Relaxed surfaces of NbSi2 (C222)

Miller indices refer to the conventional cell with roughly a = 8.4 Å, b = 4.8 Å, c = 13.2 Å. A slab's termination, or an adsorbate's site, needn't be the most stable one. Unless it was free, the lattice is the bulk crystal's, which may come from another functional.

A (001) slab (6 Nb and 12 Si atoms), relaxed in r2SCAN with the first 9 atoms held:
18
Lattice="4.7797 0 0 2.3899 4.1449 0 0 0 25.8017" pbc="T T F"
Nb 0 0 6.245
Si 2.358 1.367 6.172
Si 4.812 2.778 6.172
Nb 2.39 0 8.435
Si 4.71 1.408 8.361
Si 2.459 2.737 8.361
Si 3.61 0.778 10.567
Nb 1.195 2.072 10.595
Si 3.56 3.367 10.567
Nb 0 0 12.766
Si 2.384 1.283 12.757
Si 4.786 2.862 12.757
Nb 3.585 2.072 14.899
Si 1.182 0.784 14.989
Si 5.987 3.361 14.989
Nb 2.39 0 17.07
Si 4.73 1.368 17.184
Si 2.44 2.776 17.184

A (001) slab with F added as an adsorbate (1 F, 18 Nb and 36 Si atoms), relaxed in r2SCAN with the first 27 atoms held:
55
Lattice="7.1696 4.1449 0 -7.1696 4.1449 0 0 0 25.8017" pbc="T T F"
Nb 0 0 6.245
Si 2.358 1.367 6.172
Si -4.748 2.778 6.172
Si 0.032 2.778 6.172
Nb -2.39 4.145 6.245
Nb 2.39 4.145 6.245
Si -0.032 5.512 6.172
Si 4.748 5.512 6.172
Si -2.358 6.923 6.172
Si -0.069 1.408 8.361
Si -2.321 2.737 8.361
Si 2.459 2.737 8.361
Nb -4.78 4.145 8.435
Nb 0 4.145 8.435
Nb 4.78 4.145 8.435
Si -2.459 5.552 8.361
Si 2.321 5.552 8.361
Si 0.069 6.882 8.361
Si -1.17 0.778 10.567
Nb -3.585 2.072 10.595
Nb 1.195 2.072 10.595
Si -1.22 3.367 10.567
Si 3.56 3.367 10.567
Si -3.56 4.923 10.567
Si 1.22 4.923 10.567
Nb -1.195 6.217 10.595
Si 1.17 7.512 10.567
Si -4.776 2.855 12.759
Si 0.003 2.858 12.755
Si 4.787 2.867 12.756
Nb -2.392 4.142 12.765
Nb 2.394 4.144 12.769
Si -4.788 5.425 12.754
Si -0.007 5.429 12.759
Si 4.769 5.416 12.756
Nb -0.009 8.283 12.769
Nb -1.199 2.067 14.893
Nb -3.584 6.214 14.891
Nb 1.194 6.214 14.91
Si 1.17 0.78 14.971
Si -3.568 3.34 14.978
Si 1.216 3.357 14.971
Si -1.215 4.943 14.979
Si 3.603 4.898 15.019
Si -1.217 7.529 15.021
Nb -4.783 4.148 17.034
Nb 0.004 4.141 17.035
Si 0.023 1.43 17.161
Si 2.367 2.713 17.159
Si -2.321 2.841 17.173
Si -2.458 5.452 17.172
Si 2.334 5.522 17.184
Si 0.057 6.908 17.186
Nb 4.778 4.142 17.397
F 4.779 4.144 19.285

A (001) slab with F added as an adsorbate (1 F, 18 Nb and 36 Si atoms), relaxed in r2SCAN with the first 27 atoms held:
55
Lattice="7.1696 4.1449 0 -7.1696 4.1449 0 0 0 25.8017" pbc="T T F"
Si -0.05 1.368 6.113
Si -2.34 2.777 6.113
Si 2.44 2.777 6.113
Si -2.44 5.513 6.113
Si 2.34 5.513 6.113
Si 0.05 6.922 6.113
Nb -4.78 4.145 6.233
Nb 0 4.145 6.233
Nb 4.78 4.145 6.233
Si 1.181 0.783 8.314
Si -3.571 3.362 8.314
Si 1.209 3.362 8.314
Si -1.209 4.928 8.314
Si 3.571 4.928 8.314
Si -1.181 7.507 8.314
Nb -1.195 2.072 8.398
Nb 3.585 2.072 8.398
Nb 1.195 6.217 8.398
Nb 0 0 10.541
Si -4.78 2.859 10.541
Si 0 2.859 10.541
Si 4.78 2.859 10.541
Nb -2.39 4.145 10.541
Nb 2.39 4.145 10.541
Si -4.78 5.431 10.541
Si 0 5.431 10.541
Si 4.78 5.431 10.541
Si -1.161 0.777 12.727
Nb 1.193 2.069 12.717
Si -1.222 3.368 12.728
Si 3.555 3.366 12.725
Si -3.557 4.92 12.725
Si 1.221 4.919 12.729
Nb -1.194 6.219 12.717
Nb 3.584 6.217 12.72
Si 1.16 7.511 12.726
Si -2.31 2.726 14.938
Si 2.459 2.725 14.93
Nb -4.782 4.142 14.858
Nb 0.002 4.142 14.877
Nb 4.782 4.143 14.857
Si -2.457 5.559 14.931
Si 2.313 5.559 14.938
Si -0.058 1.37 14.966
Si 0.059 6.914 14.965
Nb -2.388 4.145 17.031
Nb 2.396 4.139 17.03
Si -4.692 2.781 17.119
Si 0.036 2.789 17.134
Si 4.729 2.757 17.118
Si -4.722 5.526 17.12
Si -0.03 5.494 17.134
Si 4.695 5.507 17.117
Nb -7.165 4.142 17.357
F 0 8.289 19.248
